Relaxed point defects in ScNi2P2 (Pnma)

Each is one defect in a periodic cell, named by the atoms that it adds and removes. Nearby atoms may have rearranged, and its site needn't be the most stable one. Unless it was free, the lattice is the bulk crystal's, which may come from another functional.

One interstitial H atom (HNi16P16Sc8), relaxed in r2SCAN with the lattice free:
41
Lattice="0 -7.2998 0 -8.5463 -7.2998 -0.078 -0.0823 10.9497 -9.1031" pbc="T T T"
P -2.95 0.914 -8.723
Ni -0.808 4.547 -8.656
P -2.95 4.559 -8.723
Ni -0.808 8.226 -8.656
Ni -4.083 2.737 -8.272
Ni -4.099 6.387 -8.237
Sc -6.565 -2.775 -7.6
Sc -6.565 0.948 -7.6
P -0.309 2.737 -7.507
P -0.413 6.387 -7.484
H -1.925 6.387 -7.011
P -4.533 -0.913 -6.161
P -4.495 2.737 -6.189
Sc -2.197 0.917 -6.133
Sc -2.197 4.557 -6.133
Ni -8.237 -4.563 -5.536
Ni -8.191 -0.913 -5.541
Ni -4.973 -2.74 -5.056
Ni -4.973 0.914 -5.056
P -7.102 -6.384 -5.036
P -7.102 -2.742 -5.036
Ni -3.579 -4.563 -4.152
Ni -3.566 -0.913 -4.159
P -1.426 -0.913 -4.145
P -1.444 2.737 -4.135
Ni -0.312 -2.742 -3.635
Ni -0.312 0.916 -3.635
Sc -6.361 -8.213 -3.063
P -4.076 -6.389 -3.022
Sc -6.367 -4.563 -3.036
P -4.076 -2.737 -3.022
P -8.354 -10.043 -1.65
P -8.354 -6.383 -1.65
Sc -2.1 -4.563 -1.597
Sc -2.104 -0.913 -1.608
Ni -4.613 -10.047 -0.964
Ni -4.613 -6.379 -0.964
Ni -7.891 -11.863 -0.498
Ni -7.869 -8.213 -0.527
P -5.74 -8.213 -0.497
P -5.765 -4.563 -0.441
